Relaxed surfaces of Sc3B6Si (P2/m)

Miller indices refer to the conventional cell with roughly a = 6.3 Å, b = 3.6 Å, c = 39.2 Å, beta = 92.3°. A slab's termination, or an adsorbate's site, needn't be the most stable one. Unless it was free, the lattice is the bulk crystal's, which may come from another functional.

A (001) slab (96 B, 48 Sc and 16 Si atoms), relaxed in r2SCAN:
160
Lattice="6.317 0 0 0 7.1174 0 0 0 51.8133" pbc="T T F"
Si 3.901 1.779 7.111
Si 0.839 5.338 7.111
Si 2.104 1.779 8.608
Si 2.636 5.338 8.607
Si 4.116 0.079 8.811
Si 4.116 3.479 8.811
Si 0.624 3.638 8.81
Si 0.624 7.038 8.81
B 2.37 0 10.086
B 2.37 3.559 10.086
B 5.528 0 10.186
B 5.528 3.559 10.186
Sc 0.745 1.779 10.932
Sc 3.916 1.779 10.936
Sc 0.824 5.338 10.936
Sc 3.995 5.338 10.932
B 2.37 0 11.86
B 5.528 0 11.899
B 2.37 3.559 11.86
B 5.528 3.559 11.899
B 3.95 0.004 12.774
B 0.79 3.563 12.774
B 3.95 3.555 12.774
B 0.79 7.113 12.774
Sc 2.369 1.779 13.673
Sc 5.53 1.779 13.688
Sc 2.37 5.338 13.673
Sc 5.527 5.338 13.688
B 0.794 0.001 14.584
B 0.794 3.558 14.584
B 3.945 3.56 14.584
B 3.945 7.116 14.584
B 2.37 0 15.491
B 5.528 0 15.491
B 2.37 3.559 15.491
B 5.528 3.559 15.491
Sc 0.79 1.779 16.397
Sc 3.95 1.779 16.398
Sc 0.789 5.338 16.398
Sc 3.949 5.338 16.397
B 2.369 0 17.297
B 5.528 0 17.298
B 2.369 3.559 17.297
B 5.528 3.559 17.298
B 0.79 -0.001 18.206
B 3.949 0.001 18.207
B 0.79 3.559 18.206
B 3.949 3.558 18.207
Sc 2.369 1.779 19.113
Sc 5.527 1.779 19.113
Sc 2.37 5.338 19.113
Sc 5.528 5.338 19.113
B 0.79 0 20.017
B 3.948 0 20.017
B 0.79 3.558 20.017
B 3.948 3.559 20.017
B 2.369 0 20.925
B 5.528 0 20.925
B 2.369 3.559 20.925
B 5.528 3.559 20.925
Sc 0.79 1.779 21.831
Sc 3.949 1.779 21.832
Sc 0.79 5.338 21.832
Sc 3.948 5.338 21.831
B 2.369 0 22.734
B 5.528 0 22.734
B 2.369 3.559 22.734
B 5.528 3.559 22.734
B 0.79 0 23.642
B 3.948 0 23.642
B 0.79 3.559 23.642
B 3.948 3.559 23.642
Sc 2.369 1.779 24.547
Sc 5.528 1.779 24.547
Sc 2.369 5.338 24.547
Sc 5.527 5.338 24.547
B 0.79 0 25.453
B 3.948 0 25.453
B 0.79 3.559 25.453
B 3.948 3.559 25.453
B 2.369 0 26.36
B 5.527 0 26.36
B 2.369 3.559 26.36
B 5.527 3.559 26.36
Sc 0.789 1.779 27.266
Sc 3.948 1.779 27.266
Sc 0.79 5.338 27.266
Sc 3.948 5.338 27.266
B 2.369 0 28.171
B 5.527 0 28.171
B 2.369 3.559 28.171
B 5.527 3.559 28.171
B 0.789 0 29.079
B 3.948 0 29.079
B 0.789 3.559 29.079
B 3.948 3.559 29.079
Sc 2.368 1.779 29.981
Sc 5.527 1.779 29.982
Sc 2.369 5.338 29.982
Sc 5.527 5.338 29.981
B 0.789 0 30.889
B 3.948 0 30.889
B 0.789 3.559 30.889
B 3.948 3.559 30.889
B 2.369 0 31.796
B 5.527 0 31.796
B 2.369 3.559 31.796
B 5.527 3.558 31.796
Sc 0.79 1.779 32.701
Sc 3.948 1.779 32.7
Sc 0.789 5.338 32.701
Sc 3.947 5.338 32.7
B 2.368 0.001 33.607
B 5.527 -0.001 33.607
B 2.368 3.558 33.607
B 5.527 3.559 33.607
B 0.789 0 34.515
B 3.948 0 34.516
B 0.789 3.559 34.515
B 3.948 3.559 34.516
Sc 2.367 1.779 35.415
Sc 5.527 1.779 35.417
Sc 2.368 5.338 35.417
Sc 5.528 5.338 35.415
B 0.789 0 36.323
B 3.947 0 36.323
B 0.789 3.559 36.323
B 3.947 3.559 36.323
B 5.523 0.001 37.23
B 2.372 3.56 37.23
B 5.523 3.558 37.23
B 2.372 7.116 37.23
Sc 0.787 1.779 38.126
Sc 3.948 1.779 38.14
Sc 0.79 5.338 38.126
Sc 3.947 5.338 38.14
B 2.367 0.004 39.039
B 2.367 3.555 39.039
B 5.527 3.563 39.039
B 5.527 7.113 39.039
B 0.789 0 39.915
B 0.789 3.559 39.915
B 3.947 0 39.953
B 3.947 3.559 39.953
Sc 2.401 1.779 40.877
Sc 5.572 1.779 40.881
Sc 2.322 5.338 40.881
Sc 5.493 5.338 40.877
B 0.789 0 41.627
B 0.789 3.559 41.627
B 3.947 0 41.728
B 3.947 3.559 41.728
Si 2.201 0.079 43.003
Si 2.201 3.479 43.003
Si 5.693 3.638 43.003
Si 5.693 7.038 43.003
Si 4.213 1.779 43.206
Si 3.681 5.338 43.206
Si 2.416 1.779 44.703
Si 5.478 5.338 44.702

A (001) slab with B2Sc3Si beyond the crystal's formula (92 B, 48 Sc and 16 Si atoms), relaxed in r2SCAN:
156
Lattice="3.5587 0 0 0 6.317 0 0 0 90.8998" pbc="T T F"
Si 1.779 2.017 8.256
Si 1.779 5.896 8.256
Si 0 2.591 9.656
Si 0 5.322 9.656
Sc 1.779 0.798 10.954
Sc 1.779 3.957 11.077
B 0 2.377 11.886
B 0 5.537 11.886
B 0 0.798 12.744
B 0 3.956 12.789
Sc 1.779 2.37 13.661
Sc 1.779 5.543 13.661
B 0 0.798 14.571
B 0 3.956 14.589
B 0 2.378 15.477
B 0 5.534 15.477
Sc 1.779 0.798 16.39
Sc 1.779 3.956 16.391
B 0 2.375 17.29
B 0 5.537 17.29
B 0 0.797 18.199
B 0 3.956 18.199
Sc 1.779 2.377 19.101
Sc 1.779 5.534 19.101
B 0 0.797 20.006
B 0 3.955 20.007
B 0 2.376 20.914
B 0 5.535 20.914
Sc 1.779 0.797 21.821
Sc 1.779 3.955 21.821
B 0 2.376 22.726
B 0 5.534 22.726
B 0 0.796 23.633
B 0 3.955 23.633
Sc 1.779 2.375 24.539
Sc 1.779 5.534 24.539
B 0 0.796 25.444
B 0 3.954 25.443
B 0 2.375 26.351
B 0 5.533 26.351
Sc 1.779 0.795 27.257
Sc 1.779 3.954 27.257
B 0 2.374 28.162
B 0 5.533 28.162
B 0 0.795 29.07
B 0 3.953 29.07
Sc 1.779 2.374 29.975
Sc 1.779 5.532 29.975
B 0 0.794 30.88
B 0 3.953 30.88
B 0 2.373 31.788
B 0 5.532 31.788
Sc 1.779 0.794 32.692
Sc 1.779 3.952 32.691
B 0 2.373 33.599
B 0 5.531 33.599
B 0 0.793 34.508
B 0 3.952 34.507
Sc 1.779 2.372 35.409
Sc 1.779 5.531 35.409
B 0 0.793 36.314
B 0 3.951 36.316
B 0 2.369 37.225
B 0 5.532 37.225
Sc 1.779 0.792 38.121
Sc 1.779 3.951 38.114
B 0 2.369 39.035
B 0 5.532 39.035
B 0 0.791 39.949
B 0 3.95 39.938
Sc 1.779 2.369 40.867
Sc 1.779 5.53 40.867
B 0 0.791 41.699
B 0 3.949 41.661
Si 0 2.362 42.929
Si 0 5.535 42.929
Si 1.779 2.783 44.362
Si 1.779 5.114 44.362
Si 1.779 1.954 46.537
Si 1.779 5.94 46.538
Si 0 2.374 47.971
Si 0 5.518 47.971
B 0 0.787 49.239
B 0 3.946 49.201
Sc 1.779 2.368 50.033
Sc 1.779 5.523 50.033
B 0 0.786 50.962
B 0 3.945 50.95
B 0 2.367 51.865
B 0 5.522 51.865
Sc 1.779 0.786 52.786
Sc 1.779 3.944 52.778
B 0 2.367 53.675
B 0 5.521 53.675
B 0 0.785 54.584
B 0 3.944 54.586
Sc 1.779 2.364 55.491
Sc 1.779 5.523 55.491
B 0 0.785 56.393
B 0 3.943 56.392
B 0 2.363 57.301
B 0 5.523 57.301
Sc 1.779 0.784 58.209
Sc 1.779 3.943 58.208
B 0 2.363 59.112
B 0 5.522 59.112
B 0 0.784 60.02
B 0 3.942 60.02
Sc 1.779 2.363 60.925
Sc 1.779 5.521 60.925
B 0 0.783 61.83
B 0 3.942 61.83
B 0 2.362 62.738
B 0 5.521 62.738
Sc 1.779 0.783 63.643
Sc 1.779 3.941 63.643
B 0 2.362 64.549
B 0 5.52 64.549
B 0 0.782 65.456
B 0 3.941 65.456
Sc 1.779 2.361 66.361
Sc 1.779 5.52 66.361
B 0 0.782 67.267
B 0 3.94 67.267
B 0 2.361 68.174
B 0 5.519 68.174
Sc 1.779 0.781 69.079
Sc 1.779 3.94 69.078
B 0 2.361 69.986
B 0 5.519 69.986
B 0 0.781 70.893
B 0 3.94 70.893
Sc 1.779 2.36 71.799
Sc 1.779 5.519 71.799
B 0 0.781 72.701
B 0 3.939 72.701
B 0 2.361 73.61
B 0 5.517 73.61
Sc 1.779 0.78 74.509
Sc 1.779 3.939 74.51
B 0 2.358 75.423
B 0 5.519 75.423
B 0 0.78 76.311
B 0 3.939 76.329
Sc 1.779 2.366 77.238
Sc 1.779 5.511 77.238
B 0 0.78 78.111
B 0 3.938 78.156
B 0 2.36 79.013
B 0 5.517 79.013
Sc 1.779 0.78 79.823
Sc 1.779 3.938 79.946
Si 0 2.145 81.244
Si 0 5.731 81.244
Si 1.779 2.719 82.644
Si 1.779 5.157 82.644

A (001) slab with Si4 beyond the crystal's formula (96 B, 48 Sc and 20 Si atoms), relaxed in r2SCAN:
164
Lattice="6.317 0 0 0 7.1174 0 0 0 56.1601" pbc="T T F"
Si 5.526 1.434 8.055
Si 5.526 6.292 8.601
Si 1.104 1.728 9.572
Si 3.631 1.728 9.572
Si 1.132 5.356 9.575
Si 3.604 5.356 9.575
Si 0.8 3.549 11.014
Si 3.936 3.549 11.014
Si 0.83 7.101 11.094
Si 3.906 7.101 11.094
B 2.368 3.558 12.309
B 5.526 3.565 12.252
B 5.526 7.096 12.284
B 2.368 7.086 12.397
Sc 0.79 1.78 13.097
Sc 3.945 1.78 13.097
Sc 0.788 5.326 13.11
Sc 3.948 5.326 13.109
B 5.526 0 14.032
B 2.368 3.546 14.033
B 5.526 3.556 14.01
B 2.368 7.11 14.084
B 0.788 3.551 14.936
B 3.948 3.551 14.936
B 0.785 7.116 14.96
B 3.951 7.116 14.96
Sc 2.368 1.772 15.863
Sc 5.526 1.771 15.853
Sc 2.368 5.331 15.87
Sc 5.526 5.334 15.854
B 0.785 3.552 16.751
B 3.951 3.552 16.751
B 0.782 7.113 16.763
B 3.954 7.113 16.763
B 2.368 3.551 17.661
B 5.527 3.551 17.661
B 2.368 7.112 17.668
B 5.527 7.114 17.674
Sc 0.79 1.773 18.574
Sc 3.946 1.773 18.573
Sc 0.79 5.332 18.571
Sc 3.946 5.332 18.571
B 2.368 3.551 19.472
B 5.527 3.553 19.47
B 2.368 7.111 19.475
B 5.527 7.11 19.476
B 0.789 3.552 20.38
B 3.948 3.552 20.38
B 0.789 7.11 20.383
B 3.948 7.11 20.383
Sc 2.368 1.773 21.287
Sc 5.527 1.773 21.289
Sc 2.368 5.331 21.288
Sc 5.527 5.331 21.287
B 0.789 3.552 22.191
B 3.948 3.552 22.191
B 0.79 7.11 22.193
B 3.947 7.11 22.193
B 2.368 3.552 23.098
B 5.527 3.552 23.098
B 2.368 7.111 23.1
B 5.527 7.111 23.099
Sc 0.789 1.772 24.005
Sc 3.948 1.772 24.005
Sc 0.789 5.331 24.006
Sc 3.948 5.331 24.006
B 2.369 3.552 24.908
B 5.527 3.552 24.909
B 2.369 7.11 24.909
B 5.527 7.11 24.909
B 0.789 3.551 25.816
B 3.948 3.551 25.816
B 0.789 7.11 25.816
B 3.948 7.11 25.816
Sc 2.369 1.772 26.721
Sc 5.527 1.772 26.721
Sc 2.369 5.331 26.721
Sc 5.527 5.331 26.721
B 0.79 3.551 27.627
B 3.948 3.551 27.627
B 0.79 7.11 27.627
B 3.948 7.11 27.627
B 2.369 3.552 28.533
B 5.527 3.552 28.533
B 2.369 7.11 28.533
B 5.527 7.11 28.533
Sc 0.79 1.772 29.439
Sc 3.948 1.772 29.439
Sc 0.79 5.331 29.439
Sc 3.948 5.331 29.439
B 2.369 3.552 30.344
B 5.528 3.552 30.344
B 2.369 7.11 30.344
B 5.528 7.11 30.345
B 0.79 3.552 31.251
B 3.948 3.552 31.251
B 0.79 7.111 31.251
B 3.948 7.11 31.252
Sc 2.369 1.772 32.154
Sc 5.528 1.772 32.154
Sc 2.369 5.331 32.155
Sc 5.528 5.331 32.155
B 0.79 3.552 33.061
B 3.949 3.552 33.061
B 0.79 7.11 33.062
B 3.949 7.11 33.062
B 2.37 3.551 33.968
B 5.527 3.551 33.968
B 2.369 7.111 33.969
B 5.528 7.111 33.969
Sc 0.79 1.772 34.873
Sc 3.949 1.773 34.872
Sc 0.79 5.332 34.871
Sc 3.949 5.331 34.873
B 2.369 3.551 35.777
B 5.528 3.551 35.777
B 2.37 7.111 35.78
B 5.528 7.111 35.78
B 0.79 3.551 36.684
B 3.949 3.552 36.685
B 0.79 7.112 36.69
B 3.949 7.11 36.689
Sc 2.371 1.773 37.589
Sc 5.527 1.773 37.589
Sc 2.371 5.332 37.587
Sc 5.527 5.332 37.587
B 0.79 3.555 38.486
B 3.949 3.554 38.492
B 0.79 7.11 38.499
B 3.949 7.11 38.499
B 2.363 3.554 39.397
B 5.535 3.554 39.397
B 2.366 7.111 39.409
B 5.532 7.111 39.409
Sc 0.791 1.775 40.306
Sc 3.949 1.772 40.29
Sc 0.791 5.33 40.307
Sc 3.949 5.33 40.297
B 2.366 3.557 41.2
B 5.532 3.557 41.2
B 2.369 7.109 41.224
B 5.529 7.109 41.224
B 0.791 3.559 42.128
B 3.949 3.551 42.076
B 0.791 7.114 42.15
B 3.949 7.105 42.127
Sc 2.369 1.768 43.051
Sc 5.529 1.768 43.051
Sc 2.372 5.338 43.063
Sc 5.527 5.338 43.063
B 3.949 3.527 43.764
B 0.791 0.006 43.908
B 3.949 0 43.852
B 0.791 3.537 43.876
Si 2.411 3.542 45.066
Si 5.487 3.542 45.066
Si 2.381 7.107 45.146
Si 5.517 7.107 45.146
Si 2.713 1.797 46.585
Si 5.185 1.797 46.585
Si 2.686 5.287 46.588
Si 5.213 5.287 46.588
Si 0.791 2.734 47.559
Si 0.791 4.992 48.105

A (001) slab with B6Sc6 beyond the crystal's formula (186 B, 96 Sc and 30 Si atoms), relaxed in r2SCAN:
312
Lattice="7.1174 0 0 3.5587 6.317 0 0 0 90.8998" pbc="T T F"
Si 5.208 0.302 8.264
Si 7.062 2.564 8.485
Si 8.659 4.236 8.641
Si 5.586 4.336 8.551
Si 7.176 0.575 9.675
Si 3.49 1.023 9.721
Si 3.586 3.688 9.69
B 7.104 4.016 10.096
Sc 1.661 2.391 10.975
Sc 5.458 2.386 10.988
Sc 5.383 5.531 10.998
Sc 8.875 5.544 11.012
B 3.592 0.817 11.895
B 7.116 0.778 11.908
B 3.557 3.93 11.882
B 7.109 3.972 11.871
B 3.565 2.371 12.768
B 7.121 2.366 12.794
B 3.568 5.524 12.761
B 7.128 5.547 12.778
Sc 1.787 0.798 13.658
Sc 5.348 0.797 13.678
Sc 5.342 3.952 13.663
Sc 8.902 3.953 13.661
B 3.564 2.372 14.584
B 7.126 2.372 14.589
B 3.565 5.524 14.579
B 7.124 5.537 14.583
B 3.564 0.794 15.486
B 7.125 0.792 15.481
B 3.566 3.952 15.483
B 7.123 3.952 15.48
Sc 1.787 2.372 16.393
Sc 5.342 2.373 16.392
Sc 5.343 5.531 16.393
Sc 8.903 5.533 16.392
B 3.564 0.794 17.297
B 7.125 0.791 17.295
B 3.566 3.953 17.295
B 7.123 3.953 17.294
B 3.563 2.373 18.204
B 7.124 2.372 18.201
B 3.564 5.532 18.203
B 7.123 5.532 18.203
Sc 1.785 0.794 19.105
Sc 5.344 0.793 19.106
Sc 5.344 3.952 19.106
Sc 8.903 3.952 19.106
B 3.564 2.374 20.012
B 7.123 2.373 20.01
B 3.564 5.531 20.01
B 7.123 5.531 20.011
B 3.565 0.794 20.918
B 7.123 0.794 20.918
B 3.565 3.952 20.919
B 7.123 3.952 20.918
Sc 1.785 2.373 21.825
Sc 5.343 2.373 21.824
Sc 5.344 5.531 21.824
Sc 8.903 5.531 21.824
B 3.564 0.794 22.729
B 7.123 0.794 22.729
B 3.564 3.953 22.729
B 7.123 3.952 22.728
B 3.564 2.373 23.636
B 7.123 2.373 23.636
B 3.564 5.532 23.636
B 7.123 5.532 23.636
Sc 1.785 0.794 24.542
Sc 5.343 0.794 24.542
Sc 5.343 3.952 24.542
Sc 8.902 3.952 24.542
B 3.564 2.373 25.447
B 7.123 2.373 25.447
B 3.564 5.532 25.447
B 7.123 5.531 25.446
B 3.564 0.794 26.354
B 7.122 0.794 26.354
B 3.564 3.952 26.354
B 7.123 3.952 26.354
Sc 1.784 2.373 27.259
Sc 5.343 2.373 27.26
Sc 5.343 5.531 27.259
Sc 8.902 5.532 27.259
B 3.564 0.793 28.164
B 7.122 0.794 28.164
B 3.564 3.952 28.164
B 7.122 3.952 28.164
B 3.563 2.373 29.072
B 7.122 2.373 29.072
B 3.564 5.531 29.072
B 7.122 5.531 29.072
Sc 1.784 0.794 29.976
Sc 5.343 0.794 29.976
Sc 5.343 3.952 29.976
Sc 8.901 3.952 29.976
B 3.563 2.373 30.881
B 7.122 2.373 30.882
B 3.563 5.531 30.881
B 7.122 5.531 30.881
B 3.563 0.794 31.79
B 7.122 0.794 31.79
B 3.563 3.952 31.79
B 7.122 3.952 31.79
Sc 1.784 2.373 32.693
Sc 5.342 2.373 32.693
Sc 5.342 5.531 32.693
Sc 8.901 5.531 32.693
B 3.563 0.794 33.599
B 7.121 0.794 33.599
B 3.563 3.952 33.599
B 7.121 3.952 33.599
B 3.563 2.372 34.508
B 7.121 2.372 34.508
B 3.563 5.531 34.509
B 7.121 5.531 34.509
Sc 1.783 0.793 35.41
Sc 5.342 0.793 35.41
Sc 5.342 3.952 35.41
Sc 8.901 3.952 35.41
B 3.562 2.372 36.316
B 7.121 2.372 36.316
B 3.562 5.531 36.314
B 7.121 5.531 36.314
B 3.562 0.791 37.225
B 7.121 0.791 37.225
B 3.562 3.954 37.225
B 7.121 3.954 37.225
Sc 1.783 2.372 38.114
Sc 5.341 2.372 38.114
Sc 5.341 5.531 38.122
Sc 8.9 5.531 38.122
B 3.562 0.791 39.034
B 7.12 0.791 39.034
B 3.562 3.953 39.034
B 7.12 3.953 39.034
B 3.561 2.372 39.937
B 7.12 2.372 39.937
B 3.561 5.53 39.949
B 7.12 5.531 39.949
Sc 1.782 0.791 40.866
Sc 5.341 0.791 40.866
Sc 5.341 3.953 40.866
Sc 8.899 3.953 40.866
B 3.561 2.372 41.661
B 7.12 2.372 41.661
B 3.561 5.53 41.699
B 7.12 5.53 41.699
Si 3.561 0.785 42.929
Si 7.12 0.785 42.929
Si 3.561 3.959 42.929
Si 7.119 3.959 42.929
Si 1.781 1.205 44.363
Si 5.34 1.205 44.363
Si 5.34 3.536 44.362
Si 8.898 3.536 44.362
Si 1.777 0.376 46.537
Si 5.336 0.376 46.537
Si 5.336 4.362 46.537
Si 8.895 4.362 46.537
Si 3.556 0.796 47.971
Si 7.115 0.796 47.971
Si 3.557 3.939 47.971
Si 7.115 3.939 47.971
B 3.556 2.367 49.201
B 7.115 2.367 49.201
B 3.556 5.526 49.239
B 7.115 5.526 49.239
Sc 1.777 0.789 50.034
Sc 5.335 0.789 50.034
Sc 5.335 3.945 50.034
Sc 8.894 3.945 50.034
B 3.556 2.367 50.951
B 7.115 2.367 50.951
B 3.556 5.526 50.962
B 7.115 5.526 50.962
B 3.556 0.79 51.866
B 7.114 0.79 51.866
B 3.556 3.944 51.866
B 7.114 3.944 51.866
Sc 1.776 2.367 52.778
Sc 5.335 2.367 52.778
Sc 5.335 5.525 52.786
Sc 8.893 5.525 52.786
B 3.555 0.79 53.675
B 7.114 0.79 53.675
B 3.555 3.944 53.675
B 7.114 3.944 53.674
B 3.555 2.367 54.586
B 7.114 2.367 54.586
B 3.555 5.525 54.584
B 7.114 5.525 54.584
Sc 1.776 0.787 55.49
Sc 5.334 0.787 55.49
Sc 5.334 3.946 55.49
Sc 8.893 3.946 55.49
B 3.555 2.367 56.391
B 7.113 2.367 56.391
B 3.555 5.525 56.392
B 7.113 5.525 56.392
B 3.555 0.787 57.301
B 7.113 0.787 57.301
B 3.555 3.946 57.301
B 7.113 3.946 57.301
Sc 1.775 2.366 58.207
Sc 5.334 2.366 58.207
Sc 5.334 5.525 58.207
Sc 8.893 5.525 58.207
B 3.554 0.787 59.11
B 7.113 0.787 59.11
B 3.554 3.946 59.11
B 7.113 3.946 59.11
B 3.554 2.366 60.018
B 7.113 2.366 60.019
B 3.554 5.525 60.018
B 7.113 5.525 60.018
Sc 1.775 0.787 60.924
Sc 5.333 0.787 60.924
Sc 5.333 3.945 60.924
Sc 8.892 3.946 60.924
B 3.554 2.366 61.828
B 7.112 2.366 61.828
B 3.554 5.525 61.828
B 7.113 5.525 61.828
B 3.554 0.787 62.736
B 7.113 0.787 62.736
B 3.554 3.945 62.736
B 7.112 3.945 62.736
Sc 1.774 2.366 63.641
Sc 5.333 2.366 63.64
Sc 5.333 5.525 63.64
Sc 8.892 5.525 63.64
B 3.553 0.787 64.546
B 7.112 0.787 64.546
B 3.554 3.945 64.546
B 7.112 3.945 64.546
B 3.553 2.366 65.453
B 7.112 2.366 65.453
B 3.553 5.525 65.453
B 7.112 5.525 65.453
Sc 1.774 0.787 66.358
Sc 5.333 0.787 66.358
Sc 5.333 3.945 66.358
Sc 8.891 3.946 66.358
B 3.553 2.366 67.264
B 7.112 2.366 67.264
B 3.553 5.525 67.264
B 7.112 5.525 67.263
B 3.553 0.787 68.171
B 7.112 0.787 68.171
B 3.553 3.945 68.171
B 7.112 3.945 68.171
Sc 1.773 2.367 69.076
Sc 5.332 2.367 69.076
Sc 5.333 5.525 69.076
Sc 8.891 5.525 69.075
B 3.553 0.787 69.982
B 7.112 0.787 69.981
B 3.553 3.945 69.982
B 7.111 3.945 69.981
B 3.553 2.366 70.888
B 7.112 2.366 70.889
B 3.553 5.525 70.89
B 7.112 5.524 70.888
Sc 1.773 0.787 71.794
Sc 5.332 0.787 71.794
Sc 5.332 3.946 71.794
Sc 8.891 3.946 71.794
B 3.553 2.366 72.697
B 7.112 2.366 72.697
B 3.552 5.525 72.699
B 7.113 5.524 72.695
B 3.554 0.787 73.602
B 7.11 0.79 73.604
B 3.553 3.944 73.605
B 7.11 3.945 73.605
Sc 1.773 2.364 74.507
Sc 5.333 2.367 74.507
Sc 5.334 5.525 74.508
Sc 8.889 5.526 74.507
B 3.553 0.787 75.413
B 7.11 0.788 75.419
B 3.554 3.946 75.42
B 7.11 3.946 75.417
B 3.552 2.361 76.316
B 7.111 2.373 76.321
B 3.55 5.525 76.311
B 7.112 5.525 76.316
Sc 1.769 0.784 77.222
Sc 5.331 0.782 77.242
Sc 5.334 3.946 77.237
Sc 8.891 3.945 77.239
B 3.548 2.35 78.122
B 7.108 2.373 78.139
B 3.555 5.531 78.106
B 7.111 5.527 78.132
B 3.525 0.763 79.005
B 7.118 0.802 78.992
B 3.567 3.926 79.029
B 7.119 3.968 79.018
Sc 1.801 2.353 79.888
Sc 5.293 2.367 79.902
Sc 5.218 5.512 79.911
Sc 9.015 5.506 79.925
B 3.572 3.881 80.804
Si 3.627 0.558 81.179
Si 7.058 1.006 81.225
Si 7.09 4.209 81.209
Si 5.09 3.561 82.349
Si 9.135 3.662 82.259
Si 3.614 5.333 82.415
Si 1.91 1.278 82.636
